Relaxed structures from a DFT study of C on Ga's site at the perfect screw dislocation in GaAs (F-43m)

They can include metastable forms and reference structures, such as a clean host or a free molecule. Learned potentials proposed many of the starting structures, and made any amorphous part.

The defect in the dipole's cell (As288CGa287, net moment 1 μB), relaxed in r2SCAN:
576
Lattice="21.2493 -19.6576 2.0034 20.655 19.6576 -2.0062 0 0 16.0337" pbc="T T T"
Ga 30.112 10.226 -0.973
As 13.838 9.351 -0.755
As 27.787 9.439 -0.756
Ga 13.833 6.892 -0.687
As 25.464 6.19 -0.573
Ga 16.151 10.181 -0.601
Ga 23.121 10.262 -0.57
As 16.149 12.638 -0.56
Ga 25.433 13.553 -0.59
As 18.506 6.124 -0.514
Ga 20.813 6.968 -0.497
As 20.807 9.422 -0.533
As 23.114 12.717 -0.504
Ga 18.459 13.477 -0.47
Ga 18.532 3.671 -0.375
As 18.433 15.931 -0.318
Ga 20.734 16.783 -0.288
Ga 40.71 0.402 0.031
As 20.642 19.232 -0.024
Ga 5.753 0.475 0.11
As 25.777 -3.567 0.377
Ga 14.127 -2.959 0.379
As 5.684 2.922 0.384
Ga 36.009 3.635 0.433
Ga 28.123 -2.712 0.458
As 33.683 2.798 0.618
Ga 7.994 3.729 0.621
As 11.857 -3.88 0.713
As 7.999 6.189 0.727
As 30.404 -6.928 0.828
Ga 11.817 -6.296 0.778
Ga 31.288 6.923 0.886
As 10.334 9.409 0.973
As 31.292 9.384 0.976
As 9.465 -6.978 1.126
Ga 10.328 6.944 1.051
Ga 32.704 -6.107 1.185
Ga 28.912 3.692 1.239
As 28.967 6.143 1.179
Ga 12.662 10.186 1.197
As 32.669 -3.601 1.268
As 12.726 2.782 1.315
Ga 26.621 10.273 1.285
As 15.014 6.092 1.362
Ga 24.294 7.004 1.439
As 17.321 9.381 1.42
As 24.297 9.456 1.418
As 26.622 12.734 1.365
Ga 14.977 13.458 1.428
Ga 7.047 -2.771 1.531
Ga 15.028 3.631 1.505
As 21.986 6.162 1.515
Ga 17.326 6.924 1.466
Ga 19.633 10.22 1.472
As 19.624 12.674 1.528
Ga 21.935 13.516 1.525
As 4.742 -3.645 1.591
Ga 35.013 -2.906 1.59
As 26.617 2.94 1.572
Ga 22.004 3.709 1.644
As 10.705 -0.568 1.658
As 19.71 2.853 1.664
As 21.899 15.968 1.686
Ga 26.771 0.512 1.811
As 34.851 -0.46 1.936
As 24.477 -0.375 1.942
Ga 12.947 0.361 1.893
Ga 19.811 0.405 1.947
As 17.526 -0.455 1.998
Ga 2.267 0.436 2.011
Ga 37.2 0.381 2.024
As 6.931 -0.334 2.073
As 20.004 -16.805 2.294
Ga 22.312 -15.954 2.307
As 22.228 -3.674 2.281
Ga 17.578 -2.906 2.265
Ga 24.531 -2.818 2.313
As 22.287 -13.497 2.443
As 19.94 -6.979 2.438
Ga 22.251 -6.132 2.44
As 15.281 -3.763 2.395
As 37.172 2.82 2.393
Ga 4.535 3.727 2.406
Ga 17.636 -12.733 2.489
Ga 24.6 -12.659 2.515
As 17.629 -10.279 2.542
As 24.598 -10.196 2.544
Ga 19.945 -9.436 2.489
Ga 15.286 -6.215 2.532
As 15.315 -13.571 2.594
As 26.917 -6.887 2.603
As 29.274 -3.606 2.627
Ga 10.623 -2.906 2.638
Ga 26.91 -9.351 2.674
As 9.173 3.039 2.697
Ga 32.521 3.652 2.748
Ga 12.967 -9.493 2.753
As 12.976 -7.045 2.771
Ga 29.248 -6.097 2.782
As 32.476 6.108 2.836
Ga 9.042 0.63 2.999
Ga 30.116 10.245 3.032
As 11.52 6.115 3.12
As 33.912 -7.013 3.184
Ga 8.295 -6.095 3.194
As 30.147 3.016 3.231
Ga 11.528 3.646 3.215
Ga 27.79 6.973 3.234
As 27.794 9.435 3.249
Ga 13.837 6.921 3.322
As 13.829 9.385 3.254
As 8.317 -3.626 3.373
Ga 31.564 -2.949 3.376
As 25.464 6.195 3.438
Ga 16.148 10.194 3.406
Ga 23.118 10.258 3.438
As 16.142 12.651 3.445
Ga 25.43 13.547 3.411
As 18.5 6.118 3.494
Ga 20.808 6.963 3.511
As 20.805 9.418 3.475
As 23.113 12.711 3.502
Ga 18.455 13.486 3.539
As 36.212 -3.742 3.57
As 16.22 2.815 3.569
Ga 18.524 3.662 3.632
Ga 25.451 3.751 3.579
Ga 38.519 -2.902 3.703
Ga 3.549 -2.837 3.655
As 23.166 2.893 3.673
As 18.426 15.941 3.692
Ga 20.731 16.791 3.725
Ga 29.882 0.74 3.831
Ga 16.292 0.372 3.937
Ga 23.276 0.447 3.917
As 13.988 -0.489 4.008
As 38.445 -0.451 3.961
As 3.382 -0.398 3.991
As 20.99 -0.417 3.968
As 27.794 -0.386 3.952
Ga 40.743 0.403 4.012
As 20.639 19.239 4.001
Ga 5.654 0.43 4.076
Ga 33.929 0.411 4.1
As 23.477 -16.772 4.289
Ga 18.834 -15.996 4.332
As 18.747 -3.722 4.286
Ga 21.045 -2.866 4.251
Ga 18.768 -6.176 4.434
As 25.693 -3.641 4.396
Ga 14.084 -2.932 4.375
As 5.713 2.903 4.389
As 18.804 -13.54 4.473
As 25.761 -13.474 4.526
Ga 21.119 -12.698 4.457
As 21.109 -10.24 4.496
Ga 23.424 -9.401 4.533
As 16.46 -7.02 4.526
As 23.414 -6.941 4.474
Ga 28.011 -2.842 4.513
As 31.734 -0.618 4.487
Ga 36.007 3.648 4.462
Ga 14.153 -12.755 4.647
Ga 16.463 -9.472 4.563
Ga 25.727 -6.104 4.567
Ga 28.072 -12.646 4.699
As 14.147 -10.306 4.715
As 28.073 -10.193 4.703
As 11.758 -3.675 4.69
As 33.695 2.808 4.66
Ga 8.006 3.827 4.677
As 30.414 -6.968 4.85
Ga 11.771 -6.149 4.769
As 7.986 6.253 4.75
Ga 30.403 -9.428 4.93
Ga 31.291 6.951 4.908
As 10.338 9.408 4.988
As 31.291 9.407 4.985
As 9.459 -6.949 5.138
Ga 10.333 6.946 5.063
Ga 32.768 -6.31 5.198
As 28.961 6.182 5.225
Ga 12.665 10.173 5.246
As 32.816 -3.889 5.293
As 12.724 2.739 5.332
Ga 26.612 10.282 5.285
Ga 28.921 3.738 5.355
As 15.009 6.084 5.368
As 17.318 9.382 5.426
As 24.293 9.456 5.425
As 26.614 12.736 5.371
Ga 7.065 -2.807 5.518
Ga 9.066 0.516 5.546
Ga 15.019 3.615 5.516
As 21.982 6.159 5.523
Ga 17.321 6.922 5.474
Ga 24.289 7.004 5.453
Ga 19.632 10.222 5.48
As 19.625 12.679 5.534
Ga 14.983 13.442 5.453
Ga 21.94 13.523 5.532
As 4.749 -3.659 5.593
Ga 35.086 -2.953 5.603
As 26.618 2.925 5.583
As 19.699 2.852 5.673
Ga 21.994 3.706 5.66
As 21.911 15.978 5.692
Ga 19.786 0.402 5.924
Ga 26.627 0.49 5.919
As 17.502 -0.457 5.958
As 35.148 -0.502 5.965
As 6.85 -0.387 6.014
As 24.367 -0.392 5.987
Ga 12.828 0.302 6.014
Ga 37.392 0.381 6.038
Ga 2.286 0.431 6.057
As 20.008 -16.808 6.301
Ga 22.315 -15.963 6.314
As 22.201 -3.686 6.298
Ga 17.558 -2.905 6.26
Ga 24.498 -2.835 6.343
As 15.261 -3.754 6.382
As 37.202 2.815 6.397
Ga 4.542 3.717 6.389
As 22.288 -13.507 6.451
Ga 17.64 -12.727 6.504
Ga 24.602 -12.67 6.527
Ga 19.941 -9.437 6.502
As 19.928 -6.982 6.452
Ga 15.279 -6.205 6.53
Ga 22.237 -6.141 6.455
As 15.324 -13.559 6.615
As 17.627 -10.274 6.555
As 24.589 -10.214 6.554
As 26.897 -6.936 6.61
As 29.232 -3.682 6.621
As 9.167 2.831 6.629
Ga 12.965 -9.467 6.737
Ga 26.906 -9.395 6.684
As 12.961 -7.016 6.728
Ga 29.22 -6.143 6.789
Ga 10.633 -2.934 6.822
Ga 32.434 3.652 6.789
As 10.723 -0.521 6.933
As 32.464 6.111 6.851
As 31.68 -0.643 7.012
Ga 30.111 10.249 7.046
As 11.505 6.084 7.127
Ga 8.281 -6.086 7.214
Ga 31.576 -3.074 7.199
Ga 11.471 3.608 7.183
Ga 27.762 7.029 7.248
As 33.917 -7.033 7.266
As 30.118 2.871 7.294
Ga 13.828 6.887 7.335
As 13.834 9.349 7.276
As 27.78 9.47 7.257
As 8.296 -3.63 7.412
As 25.457 6.191 7.446
Ga 16.148 10.179 7.42
Ga 23.121 10.267 7.446
Ga 25.439 13.555 7.426
As 18.503 6.122 7.503
Ga 20.811 6.966 7.521
As 20.807 9.422 7.484
As 16.146 12.636 7.465
As 23.116 12.721 7.512
As 36.222 -3.763 7.613
As 16.226 2.81 7.584
Ga 18.52 3.666 7.645
Ga 25.46 3.741 7.598
Ga 18.456 13.478 7.551
Ga 38.52 -2.909 7.728
Ga 3.568 -2.83 7.663
As 23.161 2.892 7.684
As 18.43 15.932 7.709
Ga 20.733 16.784 7.733
As 27.757 -0.402 7.94
Ga 33.834 0.326 7.903
Ga 23.187 0.445 7.948
As 14.138 -0.496 8.017
As 38.46 -0.462 8.033
As 3.498 -0.385 8.012
As 20.91 -0.421 7.986
Ga 16.39 0.366 7.958
As 20.65 19.233 8.006
Ga 40.74 0.4 8.05
Ga 5.82 0.469 8.141
As 23.479 -16.773 8.302
Ga 18.847 -15.987 8.343
As 18.716 -3.721 8.293
Ga 21.013 -2.87 8.261
Ga 29.954 0.565 8.276
Ga 18.75 -6.175 8.445
As 25.684 -3.663 8.399
Ga 14.104 -2.938 8.395
As 5.697 2.912 8.403
As 18.813 -13.536 8.482
As 25.767 -13.481 8.539
Ga 21.124 -12.698 8.464
As 21.109 -10.244 8.504
Ga 23.422 -9.408 8.543
As 16.44 -7.012 8.535
As 23.407 -6.952 8.482
Ga 27.991 -2.823 8.494
Ga 35.983 3.614 8.451
Ga 16.45 -9.467 8.573
Ga 25.718 -6.118 8.571
As 33.672 2.735 8.622
Ga 8.025 3.663 8.628
Ga 14.138 -12.739 8.656
Ga 28.077 -12.647 8.744
As 14.128 -10.281 8.721
As 28.075 -10.194 8.731
As 11.83 -3.832 8.741
As 8.013 6.141 8.749
Ga 11.813 -6.247 8.792
Ga 30.408 -9.426 8.946
As 30.405 -6.962 8.859
Ga 31.288 6.963 8.919
As 10.334 9.395 8.997
As 31.295 9.416 8.998
As 9.467 -6.957 9.143
Ga 10.331 6.928 9.069
Ga 32.718 -6.181 9.22
As 28.943 6.249 9.218
Ga 12.658 10.185 9.237
As 32.714 -3.712 9.315
As 12.707 2.753 9.331
Ga 28.938 3.83 9.284
Ga 26.615 10.273 9.311
As 15.007 6.081 9.382
As 17.318 9.376 9.44
As 24.291 9.457 9.435
As 26.617 12.73 9.386
Ga 15.004 3.614 9.521
As 21.982 6.158 9.534
Ga 17.32 6.917 9.484
Ga 24.29 7.007 9.459
Ga 19.631 10.217 9.49
As 19.622 12.672 9.547
Ga 14.971 13.454 9.456
Ga 21.933 13.515 9.542
As 4.758 -3.642 9.611
Ga 35.035 -2.937 9.606
Ga 7.067 -2.757 9.563
As 26.652 2.909 9.574
As 19.698 2.85 9.687
Ga 21.995 3.703 9.673
As 21.897 15.966 9.706
As 10.655 -0.618 9.822
As 34.911 -0.497 9.945
Ga 12.878 0.318 9.93
Ga 26.594 0.442 9.893
As 17.494 -0.455 10.03
As 24.332 -0.395 9.984
Ga 2.284 0.43 10.03
Ga 19.783 0.403 9.985
Ga 37.224 0.367 10.034
As 6.989 -0.324 10.137
As 20.013 -16.808 10.313
Ga 22.319 -15.957 10.327
As 22.188 -3.693 10.297
Ga 17.565 -2.904 10.29
Ga 24.48 -2.835 10.332
As 15.266 -3.749 10.415
As 37.169 2.809 10.403
Ga 4.545 3.722 10.425
As 22.287 -13.502 10.462
Ga 17.63 -12.741 10.508
Ga 24.601 -12.669 10.534
Ga 19.935 -9.444 10.507
As 19.921 -6.989 10.455
Ga 22.229 -6.146 10.458
As 15.313 -13.582 10.608
As 17.621 -10.285 10.558
As 24.594 -10.208 10.562
As 26.907 -6.91 10.615
Ga 15.281 -6.199 10.555
As 29.261 -3.63 10.604
Ga 26.906 -9.367 10.693
Ga 10.63 -2.882 10.742
Ga 32.471 3.643 10.748
Ga 12.969 -9.466 10.774
As 12.969 -7.02 10.787
Ga 29.232 -6.097 10.792
Ga 30.061 0.587 10.817
As 9.176 2.989 10.751
As 32.479 6.103 10.846
As 11.52 6.104 11.144
Ga 30.114 10.241 11.059
As 33.904 -7.013 11.246
Ga 8.288 -6.099 11.217
Ga 9.12 0.592 11.212
As 30.131 2.982 11.216
Ga 11.518 3.631 11.228
Ga 31.559 -2.867 11.314
Ga 13.835 6.915 11.344
Ga 27.783 6.99 11.287
As 13.828 9.381 11.283
As 27.788 9.446 11.286
As 8.316 -3.641 11.41
Ga 16.147 10.191 11.427
Ga 25.427 13.54 11.431
As 18.496 6.111 11.512
As 25.461 6.195 11.452
Ga 20.805 6.958 11.529
As 20.803 9.413 11.492
Ga 23.116 10.254 11.457
As 16.139 12.649 11.47
As 23.11 12.707 11.52
As 36.198 -3.748 11.612
As 16.207 2.802 11.589
Ga 25.471 3.748 11.553
Ga 18.451 13.485 11.558
Ga 38.502 -2.904 11.731
Ga 3.549 -2.841 11.671
As 23.179 2.891 11.691
Ga 18.513 3.654 11.655
As 18.417 15.94 11.714
Ga 20.721 16.789 11.743
As 27.928 -0.311 11.842
As 38.412 -0.454 12.004
As 3.384 -0.401 12.017
As 20.979 -0.419 12.012
Ga 16.265 0.361 11.983
Ga 23.26 0.445 11.984
Ga 40.718 0.398 12.039
As 20.618 19.238 12.021
As 13.95 -0.493 12.07
Ga 33.822 0.318 12.054
Ga 5.658 0.427 12.096
As 31.599 -0.588 12.245
As 23.486 -16.776 12.308
Ga 18.828 -15.999 12.346
As 18.745 -3.725 12.307
Ga 21.043 -2.868 12.278
As 25.685 -3.634 12.389
Ga 14.085 -2.931 12.413
Ga 27.972 -2.741 12.412
As 5.713 2.901 12.417
As 18.802 -13.544 12.49
As 25.766 -13.477 12.545
Ga 21.117 -12.699 12.473
As 21.107 -10.242 12.512
Ga 23.421 -9.399 12.547
As 16.458 -7.021 12.543
As 23.412 -6.94 12.486
Ga 18.767 -6.178 12.456
Ga 35.982 3.625 12.469
Ga 16.461 -9.474 12.579
Ga 25.724 -6.094 12.568
As 33.679 2.747 12.628
Ga 14.148 -12.757 12.655
Ga 28.082 -12.658 12.71
As 14.148 -10.309 12.727
As 28.078 -10.2 12.719
Ga 8.003 3.833 12.695
Ga 11.772 -6.173 12.811
As 11.768 -3.709 12.75
As 7.986 6.258 12.772
Ga 30.403 -9.417 12.945
As 30.41 -6.956 12.859
Ga 31.281 6.928 12.916
As 10.336 9.419 13.003
As 31.292 9.385 13.003
Ga 10.333 6.955 13.077
As 9.455 -6.959 13.16
Ga 32.74 -6.225 13.237
As 28.973 6.119 13.248
As 32.743 -3.787 13.32
Ga 28.969 3.64 13.316
Ga 12.658 10.198 13.262
Ga 26.61 10.274 13.316
As 12.71 2.728 13.37
As 15.006 6.071 13.386
As 17.319 9.376 13.443
As 24.291 9.45 13.444
As 26.605 12.726 13.397
Ga 7.058 -2.823 13.529
Ga 15.015 3.602 13.539
As 21.981 6.159 13.541
Ga 17.318 6.915 13.492
Ga 24.289 6.998 13.465
Ga 19.632 10.217 13.496
As 19.625 12.674 13.549
Ga 14.975 13.455 13.472
Ga 21.938 13.518 13.548
As 4.741 -3.665 13.614
Ga 35.034 -2.947 13.633
As 26.636 2.941 13.568
As 19.706 2.85 13.69
Ga 22.002 3.707 13.669
As 21.905 15.972 13.706
Ga 26.807 0.517 13.84
Ga 9.004 0.574 13.758
As 17.517 -0.464 13.985
As 35.016 -0.497 14.003
As 24.502 -0.364 14.005
Ga 19.797 0.401 13.962
As 6.805 -0.404 14.066
Ga 12.842 0.312 14.119
Ga 2.262 0.434 14.068
Ga 37.293 0.368 14.073
As 20.003 -16.809 14.315
Ga 22.312 -15.963 14.327
As 22.232 -3.672 14.316
Ga 17.572 -2.911 14.287
Ga 24.535 -2.804 14.349
As 15.276 -3.768 14.404
As 37.187 2.813 14.409
Ga 4.533 3.728 14.405
As 22.289 -13.505 14.466
Ga 17.632 -12.736 14.519
Ga 24.601 -12.662 14.54
Ga 19.944 -9.435 14.519
As 19.941 -6.978 14.469
Ga 22.253 -6.128 14.471
As 15.313 -13.578 14.623
As 17.628 -10.281 14.57
As 24.592 -10.204 14.566
As 26.901 -6.916 14.612
Ga 15.285 -6.22 14.552
As 29.19 -3.645 14.56
Ga 26.907 -9.378 14.691
As 9.157 2.89 14.691
Ga 32.435 3.534 14.744
Ga 12.967 -9.496 14.756
As 12.971 -7.048 14.753
Ga 29.217 -6.107 14.787
Ga 10.617 -3.018 14.861
As 32.425 6.024 14.852
As 10.691 -0.588 15.099
As 31.412 -0.349 15.083
As 11.505 6.101 15.145
Ga 8.274 -6.114 15.232
Ga 31.448 -2.872 15.182
Ga 11.478 3.633 15.214
As 33.905 -6.999 15.281
As 30.083 2.602 15.325
Ga 27.785 6.988 15.255
As 8.275 -3.659 15.429
As 36.2 -3.748 15.633
As 16.237 2.813 15.602
Ga 25.465 3.743 15.574
Ga 38.503 -2.906 15.747
Ga 3.556 -2.831 15.675
C 29.952 0.654 15.7
As 23.174 2.891 15.693
As 28.162 -0.192 15.877
Ga 23.273 0.443 15.95
As 14.183 -0.511 16.048
As 38.419 -0.458 16.049
As 3.454 -0.386 16.026
As 20.976 -0.416 16.001
Ga 16.424 0.375 15.973
Ga 33.725 0.421 15.951
As 23.473 -16.77 16.317
As 18.742 -3.724 16.313
Ga 21.042 -2.865 16.278
Ga 18.838 -15.989 16.355
As 18.813 -13.535 16.497
Ga 21.128 -12.689 16.478
As 21.124 -10.229 16.52
As 23.447 -6.911 16.497
Ga 18.76 -6.181 16.461
As 25.765 -13.469 16.553
Ga 16.444 -9.489 16.588
Ga 23.44 -9.379 16.557
As 16.448 -7.03 16.552
Ga 25.77 -6.054 16.58
Ga 14.112 -12.792 16.666
As 14.119 -10.324 16.738
As 28.076 -10.166 16.74
Ga 28.069 -12.618 16.752
Ga 30.41 -9.401 16.956
